Relaxed structures: HfAg3S4

In HfAg3S4, every Ag atom was replaced by Cu or Au. Each began in the structure of HfAg3S4, and the atoms and the lattice relaxed within its symmetry.

HfAg3S4 (P-43m), relaxed in mBEEF (VASP):
{"group": "P-43m", "cell": {"a": 6.137}, "sites": [["Ag", "3c", 0, 0.5, 0.5], ["Hf", "1b", 0.5, 0.5, 0.5], ["S", "4e", 0.2765, 0.2765, 0.2765]]}

HfAg3S4 (P-43m), relaxed in vdW-DF2 (SIESTA):
{"group": "P-43m", "cell": {"a": 6.367}, "sites": [["Ag", "3c", 0, 0.5, 0.5], ["Hf", "1b", 0.5, 0.5, 0.5], ["S", "4e", 0.2775, 0.2775, 0.2775]]}

HfCu3S4 (P-43m), relaxed in mBEEF (VASP):
{"group": "P-43m", "cell": {"a": 5.589}, "sites": [["Cu", "3c", 0, 0.5, 0.5], ["Hf", "1b", 0.5, 0.5, 0.5], ["S", "4e", 0.2568, 0.2568, 0.2568]]}

HfCu3S4 (P-43m), relaxed in HISS (our DFT code):
{"group": "P-43m", "cell": {"a": 5.631}, "sites": [["Cu", "3c", 0, 0.5, 0.5], ["Hf", "1b", 0.5, 0.5, 0.5], ["S", "4e", 0.259, 0.259, 0.259]]}

HfCu3S4 (P-43m), relaxed in vdW-DF2 (SIESTA):
{"group": "P-43m", "cell": {"a": 5.799}, "sites": [["Cu", "3c", 0, 0.5, 0.5], ["Hf", "1b", 0.5, 0.5, 0.5], ["S", "4e", 0.2579, 0.2579, 0.2579]]}

HfAu3S4 (P-43m), unstable to distortion according to a learned potential, relaxed in PBEsol (our DFT code):
{"group": "P-43m", "cell": {"a": 5.879}, "sites": [["Au", "3c", 0, 0.5, 0.5], ["Hf", "1b", 0.5, 0.5, 0.5], ["S", "4e", 0.2623, 0.2623, 0.2623]]}

HfAu3S4 (P-43m), unstable to distortion according to a learned potential, relaxed in mBEEF (VASP):
{"group": "P-43m", "cell": {"a": 5.931}, "sites": [["Au", "3c", 0, 0.5, 0.5], ["Hf", "1b", 0.5, 0.5, 0.5], ["S", "4e", 0.2668, 0.2668, 0.2668]]}

HfAu3S4 (P-43m), unstable to distortion according to a learned potential, relaxed in HISS (our DFT code):
{"group": "P-43m", "cell": {"a": 6.012}, "sites": [["Au", "3c", 0, 0.5, 0.5], ["Hf", "1b", 0.5, 0.5, 0.5], ["S", "4e", 0.2708, 0.2708, 0.2708]]}

HfAu3S4 (P-43m), unstable to distortion according to a learned potential, relaxed in HSE06 (our DFT code):
{"group": "P-43m", "cell": {"a": 6.024}, "sites": [["Au", "3c", 0, 0.5, 0.5], ["Hf", "1b", 0.5, 0.5, 0.5], ["S", "4e", 0.2702, 0.2702, 0.2702]]}

HfAu3S4 (P-43m), unstable to distortion according to a learned potential, relaxed in vdW-DF2 (SIESTA):
{"group": "P-43m", "cell": {"a": 6.267}, "sites": [["Au", "3c", 0, 0.5, 0.5], ["Hf", "1b", 0.5, 0.5, 0.5], ["S", "4e", 0.2713, 0.2713, 0.2713]]}

HfCu3S4 (P-43m), held on the lattice of HfAg3S4, relaxed in r2SCAN (our DFT code):
{"group": "P-43m", "cell": {"a": 6.109}, "sites": [["Cu", "3c", 0, 0.5, 0.5], ["Hf", "1b", 0.5, 0.5, 0.5], ["S", "4e", 0.2758, 0.2758, 0.2758]]}

HfCu3S4 (P-43m), held on the lattice of HfAg3S4, relaxed in PBEsol (our DFT code):
{"group": "P-43m", "cell": {"a": 5.999}, "sites": [["Cu", "3c", 0, 0.5, 0.5], ["Hf", "1b", 0.5, 0.5, 0.5], ["S", "4e", 0.2725, 0.2725, 0.2725]]}

HfCu3S4 (P-43m), held on the lattice of HfAg3S4, relaxed in mBEEF (VASP):
{"group": "P-43m", "cell": {"a": 6.137}, "sites": [["Cu", "3c", 0, 0.5, 0.5], ["Hf", "1b", 0.5, 0.5, 0.5], ["S", "4e", 0.2782, 0.2782, 0.2782]]}

HfCu3S4 (P-43m), held on the lattice of HfAg3S4, relaxed in HISS (our DFT code):
{"group": "P-43m", "cell": {"a": 6.17}, "sites": [["Cu", "3c", 0, 0.5, 0.5], ["Hf", "1b", 0.5, 0.5, 0.5], ["S", "4e", 0.2792, 0.2792, 0.2792]]}

HfCu3S4 (P-43m), held on the lattice of HfAg3S4, relaxed in HSE06 (our DFT code):
{"group": "P-43m", "cell": {"a": 6.167}, "sites": [["Cu", "3c", 0, 0.5, 0.5], ["Hf", "1b", 0.5, 0.5, 0.5], ["S", "4e", 0.2782, 0.2782, 0.2782]]}

HfCu3S4 (P-43m), held on the lattice of HfAg3S4, relaxed in vdW-DF2 (SIESTA):
{"group": "P-43m", "cell": {"a": 6.366}, "sites": [["Cu", "3c", 0, 0.5, 0.5], ["Hf", "1b", 0.5, 0.5, 0.5], ["S", "4e", 0.2795, 0.2795, 0.2795]]}
